Relaxed structures: In0.875Al0.125P/In0.75Ga0.25As0.6875P0.3125 on AlP0.4375Sb0.5625(001)

Each layer is strained to the substrate's lattice, and an alloy is one quasirandom cell.

Bulk In0.875Al0.125P, strained in its (001) plane (In0.875Al0.125P), relaxed in r2SCAN+rVV10:
{"group": "C2", "cell": {"a": 11.716, "b": 11.716, "c": 11.594, "beta": 90.0}, "sites": [["Al", "4c", 0.1228, 0.6249, 0.3776], ["In", "4c", 0.1227, 0.6248, 0.8724], ["In", "4c", 0.1247, 0.3773, 0.127], ["In", "4c", 0.1248, 0.8728, 0.6222], ["In", "4c", 0.1252, 0.8728, 0.128], ["In", "4c", 0.1253, 0.3772, 0.6228], ["In", "4c", 0.1274, 0.1247, 0.3776], ["In", "4c", 0.1274, 0.1253, 0.8724], ["P", "2a", 0, 0.2511, 0], ["P", "2a", 0, 0.7501, 0], ["P", "2b", 0, 0.2499, 0.5], ["P", "2b", 0, 0.7375, 0.5], ["P", "4c", 0.0005, 0.9996, 0.2527], ["P", "4c", 0.0062, 0.5063, 0.258], ["P", "4c", 0.243, 0.7445, 0.2605], ["P", "4c", 0.2437, 0.506, 0.4923], ["P", "4c", 0.2494, 0.4995, 0.9975], ["P", "4c", 0.25, 0.2501, 0.2502]]}

Bulk In0.75Ga0.25As0.6875P0.3125, strained in its (001) plane (11 As, 4 Ga, 12 In and 5 P atoms), relaxed in r2SCAN+rVV10:
32
Lattice="8.2845 0 0 0 8.2845 0 0 0 11.9372" pbc="T T T"
Ga 4.172 8.266 0.633
In 8.267 0.017 0.665
In 0.028 4.123 0.712
In 4.125 4.158 0.679
As 6.101 0.005 2.136
As 2.195 8.274 2.108
P 2.097 4.142 2.197
As 6.198 4.136 2.225
In 2.15 2.094 3.715
In 2.14 6.183 3.7
In 6.153 6.234 3.738
In 6.153 2.049 3.752
As 0.003 2.082 5.22
As 0.009 6.205 5.189
As 4.16 2.086 5.431
As 4.142 6.201 5.404
In 8.263 8.268 6.744
Ga 4.198 4.156 6.815
In 8.211 4.164 6.804
Ga 4.154 8.275 6.759
As 2.163 0.011 8.154
As 2.171 4.132 8.184
As 6.111 8.201 8.245
P 6.088 4.237 8.277
In 6.158 2.105 9.721
In 2.156 6.23 9.713
Ga 6.105 6.189 9.683
In 2.124 2.053 9.752
As 8.175 6.196 11.045
P 8.281 2.087 11.135
P 4.237 6.296 11.187
P 4.148 1.981 11.275

A superlattice of the two layers (3 Al, 18 As, 5 Ga, 40 In and 30 P atoms), relaxed in r2SCAN:
96
Lattice="8.2845 0 0 0 8.2845 0 0 0 35.2989" pbc="T T T"
In 0.027 0.009 0.744
In 4.119 0.001 0.746
In 0.013 4.127 0.706
Al 4.129 4.134 0.777
P 2.159 4.125 2.129
P 6.126 4.131 2.088
P 2.071 0.012 2.233
P 6.217 0.005 2.172
In 6.202 2.087 3.62
In 2.083 6.187 3.63
In 6.204 6.193 3.597
In 2.086 2.093 3.685
P 4.172 2.07 5.14
P 8.258 2.077 5.119
P 4.154 6.212 5.086
P 8.275 6.203 5.069
In 4.172 4.164 6.572
In 8.257 4.162 6.57
In 4.169 8.26 6.58
In 8.258 8.26 6.58
P 2.073 4.143 7.982
P 2.08 8.283 8.018
P 6.214 4.248 8.081
P 6.203 8.179 8.116
In 2.094 2.091 9.461
In 6.198 2.091 9.455
In 2.092 6.193 9.461
Al 6.2 6.191 9.457
P 8.181 6.2 10.782
P 0 2.081 10.881
P 4.253 6.107 10.86
P 4.151 2.175 10.958
Al 4.169 4.165 12.276
In 8.263 4.168 12.317
In 4.176 8.259 12.266
In 8.257 8.257 12.27
P 2.197 4.17 13.63
P 6.09 4.151 13.691
P 2.075 8.262 13.678
P 6.216 8.279 13.759
In 2.111 2.075 15.105
In 6.181 2.085 15.188
In 2.111 6.213 15.157
In 6.18 6.203 15.206
P 0.03 2.103 16.569
P 0.023 6.185 16.598
P 4.118 1.978 16.675
P 4.124 6.307 16.705
In 0.024 0.011 18.022
Ga 4.126 0.01 18.02
In 0.061 4.134 18.094
In 4.095 4.133 18.06
As 2.186 0.017 19.521
As 6.109 0.01 19.458
P 2.098 4.128 19.603
As 6.201 4.138 19.562
In 6.16 2.048 21.085
In 2.138 2.101 21.123
In 2.142 6.187 21.068
In 6.148 6.243 21.07
As 8.282 6.208 22.533
As 8.266 2.087 22.59
As 4.178 2.089 22.781
As 4.15 6.203 22.75
Ga 4.159 8.277 24.099
In 8.257 8.265 24.092
Ga 4.202 4.158 24.159
In 8.204 4.175 24.154
As 2.166 0.011 25.485
As 2.171 4.133 25.521
P 6.085 4.239 25.621
As 6.106 8.2 25.583
In 6.156 2.101 27.047
In 2.157 6.234 27.044
Ga 6.098 6.192 27.012
In 2.124 2.051 27.083
As 8.17 6.208 28.356
P 8.276 2.076 28.453
P 4.241 6.296 28.513
P 4.151 1.983 28.604
In 8.25 0.014 29.928
In 0.02 4.128 29.933
In 4.135 4.162 29.941
Ga 4.182 8.264 29.889
As 2.192 8.259 31.335
P 2.076 4.155 31.409
As 6.094 8.283 31.417
As 6.219 4.139 31.474
In 2.13 2.096 32.889
In 2.116 6.178 32.929
In 6.158 2.062 33.011
In 6.17 6.218 33.012
As 0.035 2.047 34.44
As 0.026 6.23 34.474
As 4.106 2.177 34.601
As 4.115 6.1 34.611
